Relaxed surfaces of ScHf2N3 (P-3m1)

Miller indices refer to the conventional cell with roughly a = 3.2 Å, c = 7.8 Å. A slab's termination, or an adsorbate's site, needn't be the most stable one. Unless it was free, the lattice is the bulk crystal's, which may come from another functional.

A (10-13) slab (24 Hf, 36 N and 12 Sc atoms), relaxed in PBEsol:
72
Lattice="3.1732 0 0 0 22.6664 0 0 0 26.3139" pbc="T T F"
Sc 0 0.23 7.587
N 1.587 1.661 7.825
N 0 13.176 7.936
Hf 1.587 14.441 8.173
Hf 0 3.168 8.31
N 1.587 4.726 8.45
N 0 16.093 8.406
Hf 1.587 17.573 8.85
Hf 0 6.216 8.931
N 1.587 7.718 9.116
N 0 19.067 9.051
Sc 1.587 20.609 9.348
Sc 0 9.243 9.499
N 0 22.241 9.645
N 1.587 10.813 9.726
Hf 0 12.317 9.813
Hf 1.587 1.098 10.034
N 1.587 13.975 10.243
N 0 2.687 10.365
Hf 1.587 4.225 10.735
Hf 0 15.565 10.651
N 1.587 17.12 10.9
N 0 5.788 10.985
Sc 0 18.688 11.273
Sc 1.587 7.341 11.386
N 0 8.886 11.622
N 1.587 20.253 11.562
Hf 0 21.794 11.836
Hf 1.587 10.431 11.94
N 0 12 12.112
N 1.587 0.656 12.26
Hf 0 2.223 12.542
Hf 1.587 13.535 12.471
N 0 15.089 12.778
N 1.587 3.763 12.892
Sc 1.587 16.671 13.108
Sc 0 5.334 13.206
N 0 18.242 13.422
N 1.587 6.917 13.536
Hf 0 8.47 13.843
Hf 1.587 19.782 13.772
N 0 21.349 14.054
N 1.587 10.006 14.202
Hf 0 11.574 14.374
Hf 1.587 0.211 14.478
N 1.587 13.119 14.692
N 0 1.752 14.751
Sc 0 14.664 14.928
Sc 1.587 3.317 15.041
N 1.587 16.217 15.329
N 0 4.885 15.414
Hf 0 17.78 15.579
Hf 1.587 6.44 15.663
N 1.587 19.318 15.949
N 0 8.03 16.071
Hf 0 20.907 16.28
Hf 1.587 9.688 16.501
N 0 11.192 16.588
N 1.587 22.431 16.669
Sc 1.587 12.762 16.815
Sc 0 1.396 16.966
N 0 14.287 17.198
N 1.587 2.938 17.263
Hf 1.587 15.789 17.383
Hf 0 4.432 17.464
N 1.587 5.912 17.908
N 0 17.279 17.864
Hf 1.587 18.837 18.004
Hf 0 7.565 18.141
N 1.587 8.829 18.378
N 0 20.344 18.489
Sc 1.587 21.775 18.726

A (10-13) slab (12 Hf, 18 N and 6 Sc atoms), relaxed in PBEsol with the first 14 atoms held:
36
Lattice="3.1732 0 0 1.5866 11.3332 0 0 0 25.9905" pbc="T T F"
Sc 3.173 5.336 10.948
N 1.587 6.9 11.271
Hf 3.173 8.442 11.571
N 1.587 10.003 11.891
Hf 1.587 0.231 12.211
N 3.173 1.773 12.51
Sc 1.587 3.337 12.834
N 3.173 4.901 13.157
Hf 1.587 6.443 13.456
N 3.173 8.004 13.776
Hf 1.587 9.565 14.096
N 3.173 11.107 14.396
Sc 3.173 1.338 14.719
N 1.587 2.902 15.043
N 1.587 11.192 7.641
Hf 1.587 1.125 7.887
N 3.173 2.773 8.102
Hf 1.587 4.255 8.55
N 3.173 5.759 8.721
Sc 1.587 7.281 9.124
N 3.173 8.847 9.405
Hf 1.587 10.361 9.519
N 1.587 0.657 9.967
Hf 3.173 2.244 10.361
N 1.587 3.791 10.608
Hf 3.173 4.453 15.32
N 1.586 6.008 15.646
Hf 3.173 7.597 15.965
N 1.586 9.124 16.334
Sc 3.174 10.764 16.608
N 3.173 0.972 16.917
Hf 1.586 2.483 17.123
N 3.173 3.972 17.602
Hf 1.586 5.531 17.721
N 3.173 7.052 18.177
Sc 1.586 8.484 18.401

A (10-11) slab (20 Hf, 30 N and 10 Sc atoms), relaxed in PBEsol:
60
Lattice="6.3465 0 0 1.5866 8.2477 0 0 0 27.9553" pbc="T T F"
Sc 1.588 7.928 7.601
N 3.065 6.58 8.004
N 6.454 6.581 7.999
Hf 4.764 5.304 8.439
Hf 1.583 5.137 8.544
N 3.194 3.653 8.746
N 6.319 3.692 8.786
Hf 1.607 2.17 9.283
Hf 4.742 2.208 9.261
N 6.347 0.599 9.568
N 3.172 0.699 9.707
Sc 3.203 7.389 10.076
Sc 6.316 7.393 10.072
N 1.583 5.787 10.533
N 4.761 5.813 10.479
Hf 3.182 4.277 10.996
Hf 6.336 4.283 10.994
N 1.582 2.741 11.358
N 4.764 2.739 11.35
Hf 3.176 1.225 11.827
Hf 6.345 1.206 11.781
N 3.177 7.969 12.269
N 6.342 7.972 12.271
Sc 1.587 6.408 12.676
Sc 4.759 6.417 12.669
N 3.172 4.89 13.136
N 6.347 4.887 13.128
Hf 1.588 3.374 13.538
Hf 4.757 3.374 13.534
N 3.173 1.835 13.989
N 6.347 1.834 13.966
Hf 1.585 0.295 14.418
Hf 4.763 0.296 14.421
N 1.588 7.027 14.82
N 4.76 7.03 14.827
Sc 3.173 5.509 15.28
Sc 6.347 5.501 15.286
N 1.583 3.948 15.687
N 4.764 3.945 15.684
Hf 6.344 2.444 16.128
Hf 3.175 2.463 16.175
N 1.591 0.929 16.597
N 4.756 0.931 16.605
Hf 1.578 7.64 16.96
Hf 4.77 7.634 16.961
N 3.177 6.131 17.423
N 6.346 6.104 17.476
Sc 1.556 4.529 17.879
Sc 4.791 4.524 17.883
N 6.347 2.971 18.248
N 3.173 3.071 18.387
Hf 1.566 1.5 18.672
Hf 4.778 1.462 18.694
N 6.326 0.016 19.21
N 4.787 8.225 19.17
Hf 3.176 6.78 19.412
Hf 6.342 6.613 19.517
N 1.695 5.337 19.952
N 4.652 5.336 19.956
Sc 3.172 3.989 20.354

A (10-14) slab (14 Hf, 21 N and 7 Sc atoms), relaxed in PBEsol with the first 18 atoms held:
42
Lattice="3.1732 0 0 0 13.465 0 0 0 27.1576" pbc="T T F"
Sc 0 4.491 11.722
N 0 11.224 11.722
N 1.587 5.995 12.261
Hf 1.587 12.724 12.257
N 0 0.744 12.77
Hf 0 7.479 12.774
Sc 1.587 2.248 13.309
N 1.587 8.98 13.309
N 0 3.751 13.848
Hf 0 10.481 13.845
Hf 1.587 5.236 14.361
N 1.587 11.966 14.357
Sc 0 0.004 14.896
N 0 6.737 14.896
N 1.587 1.508 15.436
Hf 1.587 8.238 15.432
Hf 0 2.992 15.948
N 0 9.722 15.944
N 0 13.067 7.663
Hf 1.587 0.792 8.095
N 0 2.391 8.571
Hf 1.587 3.787 9.202
N 1.587 10.61 9.253
Hf 0 11.872 9.342
N 0 5.251 9.584
N 1.587 0.049 10.104
Sc 1.587 6.697 10.194
Hf 0 1.539 10.718
N 0 8.187 10.724
Hf 1.587 9.693 11.044
N 1.587 3.02 11.173
N 1.587 4.474 16.472
Sc 1.587 11.324 16.464
Hf 0 5.992 17.009
N 0 12.782 17.024
Hf 1.587 0.788 17.44
N 1.587 7.47 17.558
Sc 0 8.896 18
N 0 2.192 18.125
Hf 1.587 3.719 18.47
N 0 5.157 19.136
Sc 1.587 6.544 19.548
